Relaxed structures from a DFT study of Cr on Al's site in Al2O3 (R-3c)

They can include metastable forms and reference structures, such as a clean host or a free molecule. Learned potentials proposed many of the starting structures, and made any amorphous part.

A periodic cell (Al75CrO114, charge +1, net moment 2 μB), relaxed in HSE06:
190
Lattice="4.7596 10.9917 -4.3321 7.1393 -9.6178 -4.3321 -11.8989 -1.374 -4.3321" pbc="T T T"
Al 0.001 0.001 -11.081
Al 0.005 -2.753 -10.595
Al -2.378 1.381 -10.595
Al 2.379 1.375 -10.589
O -3.112 -5.382 -9.746
O -0.926 -4.117 -9.741
O -3.111 -2.861 -9.748
O 1.651 -2.861 -9.747
O -0.726 -1.264 -9.748
O 4.031 -1.263 -9.746
O -3.302 0.003 -9.748
O 1.457 -0.004 -9.746
O 6.216 -0.001 -9.748
O -0.731 1.257 -9.741
O 4.03 1.261 -9.746
O -3.107 2.861 -9.747
O 1.65 2.86 -9.747
O -0.921 4.123 -9.748
O -3.106 5.386 -9.75
Al -2.38 -1.374 -8.967
Al -4.767 -5.497 -8.907
Al 0.002 -5.497 -8.907
Al 2.385 -1.379 -8.907
Al 7.138 -1.375 -8.907
Al 4.76 2.747 -8.904
Al -4.757 2.755 -8.907
Al 0.001 2.75 -8.907
Al -2.386 6.87 -8.905
Al -4.759 -8.242 -8.421
Al -2.389 -4.141 -8.437
Al 2.385 -4.126 -8.429
Al -4.772 0.018 -8.437
Al 0.022 0.002 -8.437
Al 4.758 0 -8.421
Al 9.519 0 -8.425
Al -2.379 4.129 -8.429
Al 2.381 4.114 -8.422
Al -4.76 8.244 -8.424
O -3.838 -9.616 -7.58
O -6.41 -8.355 -7.58
O -1.653 -8.355 -7.58
O -4.03 -6.753 -7.58
O 0.728 -6.76 -7.581
O -6.215 -5.49 -7.58
O -1.457 -5.492 -7.579
O 3.305 -5.5 -7.585
O -4.028 -4.225 -7.575
O 0.734 -4.241 -7.585
O 5.487 -4.232 -7.583
O -6.42 -2.637 -7.585
O -1.639 -2.63 -7.587
O 3.103 -2.637 -7.58
O 7.867 -2.634 -7.583
O -3.838 -1.387 -7.587
O 0.913 -1.375 -7.575
O 5.681 -1.373 -7.581
O 10.441 -1.373 -7.581
O -6.408 -0.114 -7.579
O -1.662 -0.105 -7.587
O 3.104 -0.114 -7.58
O 7.869 -0.112 -7.581
O -4.025 1.479 -7.575
O 0.725 1.485 -7.579
O 5.488 1.484 -7.58
O 10.247 1.486 -7.581
O -6.213 2.745 -7.58
O 3.303 2.746 -7.58
O 8.063 2.748 -7.583
O -1.454 2.756 -7.585
O -4.027 4.006 -7.58
O 0.73 4.011 -7.581
O 5.49 4.007 -7.581
O -6.411 5.607 -7.581
O -1.649 5.612 -7.585
O 3.112 5.606 -7.581
O -3.838 6.868 -7.583
O 0.928 6.876 -7.59
O -6.412 8.131 -7.583
O -1.66 8.134 -7.579
O -4.034 9.73 -7.581
Al -7.138 -6.868 -6.742
Al -2.379 -6.871 -6.738
Al 2.38 -6.871 -6.74
Al -4.797 -2.764 -6.744
Al 0.033 -2.772 -6.744
Al 4.757 -2.748 -6.742
Al 9.519 -2.749 -6.749
Al -7.141 1.374 -6.738
Al -2.375 1.415 -6.744
Al 2.38 1.375 -6.738
Al 7.138 1.375 -6.749
Al -4.758 5.494 -6.742
Al 0.001 5.497 -6.74
Al 4.763 5.489 -6.733
Al -2.388 9.619 -6.733
Al -4.756 -5.502 -6.256
Al 0.002 -5.506 -6.258
Al 4.759 -5.494 -6.257
Al -7.149 -1.371 -6.258
Cr -2.38 -1.374 -6.279
Al 2.383 -1.367 -6.256
Al 7.132 -1.376 -6.263
Al -9.519 2.748 -6.257
Al -4.767 2.748 -6.256
Al 4.759 2.748 -6.257
Al 0.007 2.755 -6.258
Al -2.381 6.869 -6.257
Al 7.141 6.87 -6.257
Al 2.378 -9.619 -6.248
Al 2.382 6.87 -6.248
O 4.031 -9.73 -5.419
O 1.652 -8.132 -5.417
O 6.41 -8.131 -5.416
O -0.923 -6.87 -5.414
O 3.837 -6.871 -5.42
O -3.105 -5.606 -5.414
O 1.651 -5.607 -5.417
O 6.409 -5.607 -5.414
O -5.477 -4.004 -5.412
O -0.723 -4.001 -5.42
O 4.028 -4.009 -5.418
O -8.061 -2.748 -5.417
O -3.273 -2.746 -5.422
O 1.446 -2.741 -5.412
O 6.215 -2.747 -5.415
O -10.249 -1.486 -5.417
O -5.483 -1.495 -5.42
O -0.745 -1.461 -5.422
O 4.029 -1.485 -5.416
O -7.868 0.113 -5.414
O -3.122 0.086 -5.422
O 1.648 0.114 -5.414
O 6.416 0.113 -5.409
O -10.442 1.376 -5.414
O -5.682 1.37 -5.414
O -0.933 1.374 -5.419
O 3.838 1.374 -5.414
O -7.868 2.637 -5.414
O -3.109 2.623 -5.412
O 1.652 2.636 -5.414
O 6.414 2.638 -5.414
O -5.488 4.233 -5.416
O -0.729 4.234 -5.417
O 4.032 4.234 -5.414
O -3.302 5.493 -5.417
O 1.457 5.497 -5.417
O 6.218 5.497 -5.414
O -0.727 6.759 -5.42
O 4.032 6.758 -5.416
O 1.652 8.357 -5.419
O 6.409 8.357 -5.42
O 3.836 9.618 -5.419
Al 4.759 -8.242 -4.575
Al -2.359 -4.147 -4.554
Al 2.383 -4.127 -4.573
Al -9.521 0 -4.572
Al -4.792 -0.005 -4.554
Al 0.012 0.031 -4.554
Al 4.757 0 -4.575
Al -2.377 4.127 -4.573
Al 2.38 4.124 -4.572
Al 4.761 8.244 -4.575
Al 2.38 -6.87 -4.092
Al -4.783 -2.751 -4.069
Al 0.014 -2.767 -4.069
Al 4.753 -2.75 -4.097
Al -7.147 1.377 -4.09
Al -2.371 1.396 -4.069
Al 2.386 1.379 -4.09
Al 0 5.497 -4.092
Al 4.761 5.495 -4.089
O 3.11 -5.384 -3.251
O -1.646 -2.858 -3.257
O 3.103 -2.86 -3.253
O -4.032 -1.268 -3.257
O 0.72 -1.26 -3.258
O -1.462 0.004 -3.257
O -4.028 1.254 -3.258
O 0.926 -4.13 -3.247
O -6.22 -0.002 -3.249
O 3.301 0.001 -3.249
O 0.729 1.266 -3.249
O -1.645 2.867 -3.247
O 3.11 2.862 -3.248
O 0.924 4.125 -3.249
O 3.11 5.385 -3.248
Al -2.38 -1.374 -2.405
Al 2.378 -1.374 -2.408
Al 0.005 2.755 -2.401
Al -0.001 0.002 -1.916

A periodic cell (Al75CrO114, charge +2, net moment 1 μB), relaxed in HSE06:
190
Lattice="4.7596 10.9917 -4.3321 7.1393 -9.6178 -4.3321 -11.8989 -1.374 -4.3321" pbc="T T T"
Al 0.004 0 -11.068
Al 0.005 -2.752 -10.552
Al -2.385 1.373 -10.575
Al 2.377 1.379 -10.572
O -3.111 -5.383 -9.752
O -0.925 -4.12 -9.751
O -3.105 -2.856 -9.761
O -0.728 -1.262 -9.757
O 4.029 -1.261 -9.757
O -3.302 -0.003 -9.754
O 1.455 -0.003 -9.756
O -0.729 1.257 -9.76
O 4.029 1.26 -9.752
O -3.108 2.859 -9.754
O -0.924 4.117 -9.758
O 1.655 -2.859 -9.747
O 6.22 -0.001 -9.75
O 1.649 2.862 -9.749
O -3.108 5.384 -9.749
Al -4.757 -5.494 -8.907
Al 0.001 -5.496 -8.901
Al -2.383 -1.374 -8.906
Al 2.383 -1.374 -8.904
Al 7.121 -1.378 -8.904
Al -4.756 2.746 -8.903
Al 0 2.749 -8.91
Al 4.754 2.749 -8.902
Al -2.37 6.856 -8.906
Al -4.741 -8.215 -8.395
Al -2.382 -4.122 -8.422
Al 2.383 -4.126 -8.412
Al -4.766 -0.002 -8.416
Al 0 0.001 -8.423
Al 4.756 0 -8.422
Al -2.377 4.12 -8.424
Al 2.38 4.128 -8.418
Al -4.714 8.196 -8.372
Al 9.433 -0.008 -8.349
O -3.841 -9.616 -7.595
O -6.403 -8.379 -7.602
O -1.652 -8.351 -7.577
O 0.73 -6.755 -7.577
O -4.021 -6.749 -7.579
O -6.212 -5.506 -7.59
O -1.455 -5.491 -7.579
O 3.31 -5.502 -7.577
O -4.034 -4.231 -7.585
O 0.73 -4.232 -7.578
O 5.496 -4.241 -7.579
O -6.423 -2.639 -7.577
O -1.653 -2.634 -7.585
O 3.106 -2.638 -7.579
O 7.875 -2.623 -7.594
O -3.839 -1.374 -7.581
O 0.921 -1.373 -7.582
O 5.676 -1.38 -7.584
O 10.458 -1.351 -7.61
O -6.42 -0.115 -7.578
O -1.651 -0.113 -7.583
O 3.105 -0.113 -7.585
O 7.829 -0.108 -7.568
O -4.031 1.481 -7.58
O 0.727 1.486 -7.585
O 5.479 1.488 -7.58
O 10.255 1.46 -7.614
O -6.216 2.74 -7.578
O -1.455 2.747 -7.587
O 8.061 2.737 -7.584
O 3.299 2.753 -7.578
O -4.027 4.002 -7.579
O 0.731 4.014 -7.581
O 5.486 4.012 -7.578
O -6.404 5.593 -7.564
O -1.643 5.607 -7.585
O 3.112 5.627 -7.577
O -3.827 6.842 -7.571
O 0.931 6.89 -7.575
O -6.393 8.136 -7.608
O -1.664 8.13 -7.591
O -4.05 9.727 -7.604
Al -0.002 -2.747 -6.753
Al -2.38 1.375 -6.753
Al 2.379 1.375 -6.753
Al -7.136 -6.875 -6.744
Al -2.373 -6.86 -6.729
Al 2.378 -6.869 -6.738
Al 4.758 -2.754 -6.744
Al -4.765 -2.748 -6.748
Al 9.518 -2.748 -6.74
Al -7.143 1.373 -6.737
Al 7.115 1.383 -6.72
Al -4.748 5.473 -6.717
Al 0.007 5.5 -6.745
Al 4.765 5.498 -6.74
Al -2.385 9.617 -6.742
Al 2.354 -9.607 -6.259
Al -4.76 -5.496 -6.259
Al 0.001 -5.494 -6.255
Al 4.753 -5.5 -6.257
Al -7.137 -1.363 -6.257
Al -2.389 -1.376 -6.265
Al 2.386 -1.379 -6.263
Al -4.76 2.742 -6.255
Al -9.51 2.758 -6.259
Al 0 2.759 -6.267
Al 4.753 2.751 -6.256
Al -2.374 6.866 -6.254
Al 2.393 6.869 -6.253
Al 7.147 6.854 -6.261
Al 7.129 -1.377 -6.25
O 4.057 -9.757 -5.424
O 6.425 -8.2 -5.44
O 1.651 -8.132 -5.409
O -0.924 -6.865 -5.411
O 3.842 -6.883 -5.415
O -3.112 -5.606 -5.411
O 1.653 -5.608 -5.413
O 6.412 -5.639 -5.412
O -5.492 -4.01 -5.42
O -0.735 -4.004 -5.409
O 4.033 -4.015 -5.417
O 6.217 -2.755 -5.419
O -8.09 -2.735 -5.406
O -3.304 -2.745 -5.411
O 1.453 -2.739 -5.402
O -5.495 -1.488 -5.42
O -0.731 -1.485 -5.413
O 4.03 -1.489 -5.413
O -7.88 0.113 -5.413
O -3.104 0.11 -5.403
O 1.653 0.111 -5.418
O 6.407 0.111 -5.408
O -10.455 1.374 -5.423
O -5.686 1.372 -5.413
O -0.927 1.38 -5.42
O 3.834 1.371 -5.414
O -7.869 2.636 -5.412
O -3.106 2.638 -5.413
O 1.644 2.63 -5.406
O 6.407 2.636 -5.413
O -5.485 4.231 -5.409
O -0.725 4.238 -5.415
O 4.028 4.241 -5.414
O -3.299 5.496 -5.409
O 1.463 5.505 -5.417
O 6.216 5.499 -5.409
O -0.721 6.763 -5.422
O 4.043 6.777 -5.408
O 1.697 8.391 -5.406
O 6.42 8.375 -5.411
Al -0.003 0.009 -4.65
Al 4.72 -8.252 -4.552
Al -2.392 -4.125 -4.578
Al 2.384 -4.126 -4.578
Al -4.771 0 -4.582
Al 4.762 -0.006 -4.576
Al -2.375 4.13 -4.575
Al 2.377 4.126 -4.577
Al -9.504 0.051 -4.54
Al 4.825 8.167 -4.502
Al 2.37 -6.868 -4.088
Al -4.778 -2.757 -4.109
Al -0.009 -2.769 -4.115
Al 4.768 -2.756 -4.1
Al -7.133 1.383 -4.088
Al -2.399 1.4 -4.111
Al 2.402 1.376 -4.112
Al 0.001 5.505 -4.099
Al 4.761 5.469 -4.086
O 3.118 -2.873 -3.252
O -4.069 -1.263 -3.263
O -1.458 -0.015 -3.251
O 0.695 1.254 -3.261
O 0.928 4.134 -3.256
O 3.109 -5.39 -3.249
O 0.925 -4.11 -3.243
O -1.635 -2.823 -3.222
O 0.754 -1.237 -3.249
O -6.226 0.003 -3.248
O 3.287 0 -3.24
O -4.029 1.254 -3.242
O -1.642 2.847 -3.241
O 3.1 2.859 -3.247
O 3.112 5.388 -3.249
Al -2.476 -1.382 -2.46
Al 2.432 -1.408 -2.423
Al 0.011 2.794 -2.426
Cr -0.006 -0.038 -1.933
O 1.592 -0.043 -1.153
O -0.768 -1.29 -1.131

A periodic cell (Al75CrO114, charge -2, net moment 5 μB), relaxed in HSE06:
190
Lattice="4.7596 10.9917 -4.3321 7.1393 -9.6178 -4.3321 -11.8989 -1.374 -4.3321" pbc="T T T"
Al 0 0 -10.921
Al 0 -2.749 -10.608
Al -2.381 1.375 -10.608
Al 2.381 1.374 -10.608
O -0.795 -1.333 -9.872
O 1.552 -0.022 -9.872
O -0.757 1.355 -9.872
O -0.921 -4.136 -9.757
O 1.665 -2.883 -9.765
O -3.329 -0.001 -9.765
O 4.043 1.271 -9.757
O -3.122 2.865 -9.757
O 1.664 2.883 -9.765
O -3.109 -5.388 -9.746
O -3.109 -2.866 -9.748
O 4.037 -1.26 -9.748
O 6.221 0.001 -9.746
O -0.927 4.126 -9.748
O -3.112 5.387 -9.746
Al -4.757 -5.507 -8.899
Al 0.004 -5.495 -8.902
Al 7.147 -1.366 -8.899
Al -2.322 -1.344 -8.924
Al 2.326 -1.339 -8.924
Al -4.761 2.744 -8.902
Al -0.003 2.683 -8.924
Al 4.757 2.751 -8.902
Al -2.39 6.873 -8.899
Al -4.761 -8.262 -8.416
Al -2.385 -4.113 -8.428
Al 2.392 -4.101 -8.414
Al -4.747 -0.021 -8.414
Al 4.755 -0.009 -8.428
Al 9.536 0.008 -8.416
Al -2.37 4.122 -8.428
Al 2.355 4.122 -8.414
Al -4.775 8.254 -8.416
Cr 0 0 -7.91
O -3.824 -9.618 -7.605
O -6.437 -8.328 -7.633
O -1.645 -8.348 -7.588
O -4.034 -6.764 -7.584
O 0.73 -6.773 -7.578
O -6.218 -5.497 -7.579
O -1.462 -5.499 -7.585
O 3.309 -5.5 -7.581
O -4.038 -4.251 -7.579
O 0.732 -4.279 -7.575
O 5.512 -4.25 -7.575
O 3.215 -2.689 -7.582
O -6.437 -2.649 -7.575
O -1.66 -2.648 -7.581
O 7.869 -2.637 -7.579
O -3.936 -1.439 -7.582
O 5.701 -1.372 -7.579
O 10.431 -1.411 -7.633
O -6.417 -0.116 -7.581
O 3.123 -0.114 -7.581
O 7.875 -0.112 -7.584
O -4.071 1.505 -7.575
O 5.494 1.484 -7.585
O 10.241 1.497 -7.605
O 8.052 2.749 -7.588
O -6.23 2.755 -7.578
O -1.463 2.761 -7.581
O 3.34 2.773 -7.575
O -4.032 4.016 -7.585
O 5.501 4.018 -7.578
O 0.722 4.129 -7.582
O -6.407 5.598 -7.588
O -1.662 5.623 -7.579
O 3.108 5.615 -7.581
O -3.841 6.876 -7.584
O 0.924 6.899 -7.575
O -6.417 8.12 -7.605
O -1.651 8.133 -7.579
O -3.994 9.739 -7.633
O 1.103 -1.642 -7.549
O -1.973 -0.135 -7.548
O 0.87 1.776 -7.549
Al -7.137 -6.875 -6.739
Al -2.381 -6.871 -6.735
Al 2.381 -6.868 -6.738
Al -4.791 -2.775 -6.738
Al -0.004 -2.775 -6.746
Al 4.799 -2.762 -6.738
Al 9.522 -2.743 -6.739
Al -7.139 1.372 -6.738
Al -2.401 1.391 -6.746
Al 2.406 1.384 -6.746
Al 7.141 1.373 -6.735
Al -4.76 5.497 -6.735
Al -0.008 5.537 -6.738
Al 4.758 5.496 -6.738
Al -2.385 9.618 -6.739
Al 2.379 -9.615 -6.252
Al -4.76 -5.508 -6.25
Al 0.002 -5.506 -6.259
Al 4.764 -5.504 -6.257
Al -7.149 -1.373 -6.257
Al -2.441 -1.366 -6.273
Al 2.403 -1.431 -6.273
Al 7.15 -1.368 -6.25
Al -9.516 2.747 -6.252
Al -4.769 2.751 -6.259
Al 0.038 2.797 -6.273
Al 4.767 2.754 -6.259
Al -2.39 6.876 -6.25
Al 2.385 6.878 -6.257
Al 7.138 6.868 -6.252
O 4.029 -9.727 -5.424
O 1.649 -8.132 -5.411
O 6.413 -8.131 -5.433
O -0.917 -6.864 -5.413
O 3.834 -6.876 -5.423
O -3.104 -5.593 -5.424
O 1.655 -5.616 -5.412
O 6.417 -5.61 -5.422
O -5.497 -4.016 -5.413
O -0.728 -4.02 -5.415
O 4.046 -4.028 -5.396
O -8.067 -2.752 -5.422
O -3.318 -2.751 -5.408
O 1.472 -2.779 -5.362
O 6.226 -2.753 -5.413
O -10.248 -1.488 -5.433
O -5.511 -1.49 -5.396
O -0.741 -1.498 -5.427
O 4.042 -1.498 -5.408
O -7.871 0.117 -5.423
O -3.142 0.115 -5.362
O 1.668 0.106 -5.427
O 6.395 0.108 -5.424
O -10.438 1.374 -5.424
O -5.691 1.375 -5.412
O -0.926 1.391 -5.427
O 3.845 1.38 -5.415
O -7.867 2.638 -5.411
O -3.117 2.64 -5.415
O 6.403 2.638 -5.413
O 1.671 2.664 -5.362
O -5.486 4.226 -5.413
O -0.724 4.249 -5.408
O 4.036 4.241 -5.412
O -3.291 5.484 -5.424
O 1.465 5.518 -5.396
O 6.218 5.494 -5.411
O -0.729 6.768 -5.413
O 4.037 6.758 -5.423
O 1.65 8.362 -5.422
O 6.409 8.353 -5.424
O 3.836 9.619 -5.433
Al 4.768 -8.249 -4.574
Al -2.38 -4.116 -4.573
Al 2.387 -4.137 -4.559
Al -9.528 -0.005 -4.574
Al -4.776 0.001 -4.559
Al 0 0 -4.618
Al 4.755 -0.003 -4.573
Al -2.375 4.119 -4.573
Al 2.389 4.135 -4.559
Al 4.76 8.254 -4.574
Al 2.383 -6.874 -4.093
Al 4.754 -2.757 -4.092
Al -4.764 -2.739 -4.092
Al 0.011 -2.75 -4.098
Al -7.145 1.373 -4.093
Al -2.387 1.365 -4.098
Al 2.376 1.385 -4.098
Al 0.01 5.495 -4.092
Al 4.762 5.501 -4.093
O -1.646 -2.857 -3.254
O 0.73 -1.261 -3.259
O -1.456 -0.002 -3.259
O 3.297 0.003 -3.254
O 0.727 1.262 -3.259
O -1.651 2.853 -3.254
O 3.106 -5.386 -3.247
O 0.921 -4.13 -3.238
O 3.112 -2.867 -3.239
O -4.039 -1.261 -3.239
O -6.217 0.003 -3.247
O -4.037 1.268 -3.238
O 3.117 2.862 -3.238
O 0.927 4.128 -3.239
O 3.111 5.383 -3.247
Al -2.38 -1.371 -2.408
Al 2.377 -1.376 -2.408
Al 0.003 2.746 -2.408
Al 0 0 -1.945

A periodic cell (Al75CrO114, charge -1, net moment 4 μB), relaxed in HSE06:
190
Lattice="4.7596 10.9917 -4.3321 7.1393 -9.6178 -4.3321 -11.8989 -1.374 -4.3321" pbc="T T T"
Al -0.002 0.002 -11.084
Al -0.003 -2.744 -10.591
Al -2.375 1.369 -10.59
Al 2.384 1.373 -10.594
O -0.917 -4.134 -9.768
O -3.1 -2.856 -9.753
O -0.718 -1.254 -9.776
O -3.315 -0.001 -9.772
O 1.47 0 -9.756
O -0.697 1.292 -9.807
O -3.109 -5.385 -9.749
O 1.65 -2.858 -9.749
O 4.032 -1.259 -9.746
O 6.218 0.001 -9.749
O 4.034 1.263 -9.748
O -3.109 2.854 -9.749
O 1.657 2.85 -9.749
O -0.929 4.121 -9.749
O -3.126 5.369 -9.742
Al -4.757 -5.496 -8.9
Al -0.001 -5.492 -8.905
Al -2.365 -1.35 -8.864
Al 2.382 -1.374 -8.902
Al 7.138 -1.374 -8.902
Al -4.761 2.746 -8.901
Al -0.001 2.75 -8.913
Al 4.76 2.749 -8.904
Al -2.408 6.857 -8.902
Al 0.016 0.016 -8.453
Al -4.76 -8.245 -8.425
Al -2.377 -4.115 -8.428
Al 2.379 -4.119 -8.42
Al -4.762 -0.002 -8.429
Al 4.763 0.001 -8.423
Al 9.518 -0.001 -8.432
Al -2.382 4.118 -8.42
Al 2.376 4.111 -8.424
Al -4.763 8.249 -8.424
O -1.629 0.015 -7.746
O -3.828 -9.62 -7.596
O -6.416 -8.354 -7.592
O -1.65 -8.355 -7.582
O -4.033 -6.766 -7.582
O 0.726 -6.754 -7.579
O -6.222 -5.507 -7.59
O -1.46 -5.499 -7.583
O 3.302 -5.487 -7.572
O -4.038 -4.248 -7.589
O 0.733 -4.234 -7.579
O 5.492 -4.232 -7.578
O -1.6 -2.663 -7.64
O -6.414 -2.638 -7.58
O 3.117 -2.634 -7.584
O 7.87 -2.635 -7.579
O -3.885 -1.384 -7.625
O 0.936 -1.366 -7.589
O 5.684 -1.373 -7.582
O 10.442 -1.375 -7.591
O -6.416 -0.107 -7.583
O 3.117 -0.109 -7.58
O 7.867 -0.113 -7.589
O -4.04 1.495 -7.586
O 0.745 1.493 -7.592
O 5.49 1.489 -7.585
O 10.247 1.487 -7.596
O 3.306 2.746 -7.58
O 8.06 2.749 -7.588
O -6.222 2.752 -7.58
O -1.452 2.76 -7.583
O -4.037 4.015 -7.585
O 0.729 4.006 -7.578
O 5.486 4.012 -7.579
O -6.411 5.609 -7.585
O -1.664 5.6 -7.566
O 3.105 5.598 -7.579
O -3.845 6.871 -7.58
O -6.409 8.133 -7.591
O -1.659 8.125 -7.573
O -4.026 9.73 -7.581
O 0.907 6.84 -7.529
Al -2.372 1.354 -6.757
Al -7.141 -6.874 -6.738
Al -2.384 -6.871 -6.737
Al 2.375 -6.861 -6.732
Al -4.751 -2.754 -6.726
Al -0.001 -2.734 -6.737
Al 4.764 -2.745 -6.735
Al 9.522 -2.743 -6.736
Al -7.137 1.377 -6.736
Al 2.384 1.373 -6.738
Al 7.143 1.373 -6.74
Al -4.764 5.496 -6.736
Al -0.01 5.48 -6.723
Al 4.755 5.497 -6.738
Al -2.376 9.617 -6.738
Al 2.382 -9.612 -6.261
Al -4.77 -5.49 -6.25
Al -0.005 -5.488 -6.258
Al 4.762 -5.496 -6.257
Al -7.133 -1.376 -6.258
Al 2.381 -1.378 -6.254
Al 7.149 -1.369 -6.25
Al -4.748 2.748 -6.252
Al -0.001 2.742 -6.265
Al 4.762 2.749 -6.257
Al -9.52 2.751 -6.256
Al -2.38 6.871 -6.254
Al 2.366 6.866 -6.255
Al 7.133 6.866 -6.258
Cr -2.379 -1.379 -6.177
O 4.031 -9.73 -5.42
O 1.647 -8.131 -5.408
O 6.412 -8.133 -5.42
O -0.919 -6.871 -5.415
O 3.837 -6.865 -5.411
O -3.115 -5.644 -5.409
O 1.649 -5.611 -5.412
O 6.414 -5.609 -5.418
O -5.57 -4.051 -5.422
O -0.734 -4.012 -5.413
O 4.041 -4.012 -5.412
O -3.447 -2.951 -5.362
O 1.498 -2.773 -5.42
O -8.071 -2.745 -5.411
O 6.22 -2.746 -5.416
O -10.247 -1.482 -5.409
O -5.495 -1.487 -5.412
O -0.58 -1.495 -5.369
O 4.034 -1.487 -5.414
O -7.869 0.112 -5.415
O 1.673 0.12 -5.411
O 6.397 0.115 -5.433
O -3.159 0.255 -5.372
O -10.44 1.375 -5.418
O -5.695 1.385 -5.41
O -0.913 1.374 -5.423
O 3.844 1.378 -5.414
O -7.873 2.638 -5.413
O 1.654 2.637 -5.415
O 6.406 2.64 -5.417
O -3.103 2.69 -5.419
O -5.488 4.236 -5.415
O -0.722 4.234 -5.409
O 4.029 4.233 -5.415
O -3.306 5.508 -5.41
O 1.459 5.49 -5.398
O 6.211 5.493 -5.416
O -0.736 6.755 -5.401
O 4.026 6.756 -5.418
O 1.648 8.357 -5.414
O 6.411 8.351 -5.411
O 3.835 9.615 -5.42
Al 4.758 -8.243 -4.576
Al -2.391 -4.151 -4.566
Al 2.391 -4.128 -4.573
Al -9.518 0.002 -4.575
Al -4.768 0.003 -4.57
Al 0.017 0.011 -4.569
Al 4.763 -0.002 -4.571
Al -2.378 4.137 -4.573
Al 2.38 4.119 -4.569
Al 4.758 8.243 -4.575
Al 2.378 -6.873 -4.09
Al -4.77 -2.791 -4.087
Al 0.014 -2.739 -4.091
Al 4.764 -2.749 -4.086
Al -7.14 1.379 -4.092
Al -2.397 1.392 -4.098
Al 2.389 1.375 -4.092
Al 0.006 5.497 -4.085
Al 4.758 5.496 -4.091
O -1.658 -2.866 -3.255
O -4.035 -1.267 -3.257
O -1.454 0.004 -3.254
O 3.106 -5.387 -3.249
O 0.923 -4.123 -3.246
O 3.115 -2.864 -3.241
O 0.748 -1.261 -3.218
O -6.221 0.003 -3.247
O 3.306 0.001 -3.246
O -4.042 1.278 -3.219
O 0.736 1.265 -3.249
O -1.65 2.864 -3.247
O 3.11 2.861 -3.248
O 0.923 4.119 -3.244
O 3.107 5.383 -3.25
Al -2.382 -1.375 -2.424
Al 2.388 -1.375 -2.399
Al 0 2.746 -2.406
Al 0.003 -0.006 -1.928
